Relaxed structures: Ni2Ge on Ge(111)

The contact is strained to fit the semiconductor's face, in one or more orientations, and the learned potential PET-MAD chose the terminations. DFT then relaxed each cell, with the semiconductor's middle held.

A periodic cell with two interfaces (Ge88Ni47), relaxed in r2SCAN:
135
Lattice="8.0266 0 0 -4.0133 6.9512 0 -4.9334 0.2098 41.3433" pbc="T T T"
Ge -2.007 3.476 1.229
Ge 2.007 3.476 1.229
Ge -4.013 6.951 1.229
Ge 0 6.951 1.229
Ge 2.007 1.159 2.048
Ge 6.02 1.159 2.048
Ge 0 4.634 2.048
Ge 4.013 4.634 2.048
Ge 2.007 1.159 4.506
Ge 6.02 1.159 4.506
Ge 0 4.634 4.506
Ge 4.013 4.634 4.506
Ge 0 2.317 5.325
Ge 4.013 2.317 5.325
Ge -2.007 5.793 5.325
Ge 2.007 5.793 5.325
Ge -0.004 2.328 7.806
Ge 4.009 2.328 7.806
Ge -2.026 5.829 7.777
Ge 1.987 5.829 7.778
Ge -2.012 3.523 8.601
Ge 2.002 3.523 8.601
Ge -4.037 6.959 8.621
Ge -0.024 6.959 8.621
Ge -2.061 3.307 11.049
Ge 1.952 3.307 11.049
Ge -4.081 6.86 11.066
Ge -0.067 6.86 11.066
Ge 1.928 1.032 11.92
Ge 5.941 1.031 11.92
Ge -4.014 4.611 12.056
Ge -0.001 4.61 12.056
Ni -1.933 3.965 13.321
Ni 2.08 3.965 13.321
Ni -2.143 1.467 14.214
Ni 1.87 1.467 14.215
Ge -1.968 6.136 14.301
Ge 2.045 6.135 14.301
Ge -0.123 2.613 14.494
Ge 3.891 2.613 14.495
Ni -3.949 4.954 14.565
Ni 0.064 4.954 14.567
Ni -0.177 0.369 15.571
Ni 3.837 0.369 15.571
Ni -2.102 3.478 15.766
Ni 1.911 3.479 15.765
Ni -2.341 5.923 16.667
Ni 1.672 5.923 16.667
Ge -2.149 1.289 16.754
Ge 1.865 1.288 16.752
Ge -4.312 4.752 16.981
Ge -0.3 4.753 16.984
Ni -0.123 2.436 17.177
Ni 3.888 2.434 17.18
Ni -4.426 6.931 18.095
Ni -0.416 6.933 18.097
Ni -2.243 3.892 18.253
Ni 1.774 3.892 18.255
Ni -2.535 1.435 19.117
Ni 1.482 1.437 19.114
Ge -2.376 6.068 19.277
Ge 1.64 6.069 19.272
Ge -0.504 2.592 19.547
Ge 3.509 2.594 19.553
Ni -4.355 4.914 19.72
Ni -0.338 4.913 19.706
Ni -0.626 0.423 20.593
Ni 3.383 0.424 20.598
Ni -2.474 3.437 20.744
Ni 1.534 3.435 20.752
Ni -2.758 5.897 21.644
Ni 1.261 5.9 21.636
Ge -2.596 1.266 21.805
Ge 1.418 1.262 21.815
Ge -4.737 4.747 22.084
Ge -0.719 4.746 22.069
Ni -0.563 2.426 22.224
Ni 3.443 2.422 22.241
Ni -4.86 6.934 23.106
Ni -0.839 6.916 23.101
Ni -2.682 3.864 23.242
Ni 1.33 3.873 23.251
Ni -2.911 1.406 24.189
Ni 1.107 1.416 24.207
Ge -2.756 6.048 24.397
Ge 1.248 6.041 24.43
Ge -0.892 2.532 24.579
Ge 3.131 2.562 24.613
Ni -4.728 4.882 24.65
Ni -0.728 4.845 24.652
Ni 3.135 0.326 25.59
Ni -0.922 0.322 25.658
Ni -2.847 3.543 25.774
Ni 1.188 3.559 25.783
Ge -2.857 1.295 26.84
Ge 1.134 1.274 26.849
Ni -3.039 5.89 26.876
Ni 1.062 5.921 26.928
Ni -0.847 2.469 27.043
Ge -4.987 4.711 27.046
Ge -0.967 4.751 27.028
Ni 3.158 2.41 27.105
Ni -1.031 6.913 28.046
Ge -2.938 5.998 29.307
Ge 1.106 6.011 29.329
Ge -4.893 2.558 29.437
Ge -0.873 2.561 29.37
Ge -0.907 0.25 30.203
Ge -2.869 3.709 30.253
Ge 1.101 3.714 30.26
Ge 3.131 0.265 30.374
Ge -0.911 0.197 32.682
Ge -2.919 3.686 32.712
Ge 1.111 3.691 32.717
Ge 3.094 0.186 32.808
Ge -2.904 1.369 33.543
Ge 1.07 1.377 33.545
Ge -4.92 4.848 33.553
Ge -0.909 4.809 33.563
Ge -2.927 1.368 36.018
Ge 1.087 1.368 36.018
Ge -4.933 4.844 36.018
Ge -0.92 4.844 36.018
Ge -4.933 2.527 36.838
Ge -0.92 2.527 36.838
Ge -6.94 6.003 36.838
Ge -2.927 6.003 36.838
Ge -4.933 2.527 39.295
Ge -0.92 2.527 39.295
Ge -6.94 6.003 39.295
Ge -2.927 6.003 39.295
Ge -0.92 0.21 40.114
Ge 3.093 0.21 40.114
Ge -2.927 3.685 40.114
Ge 1.087 3.685 40.114
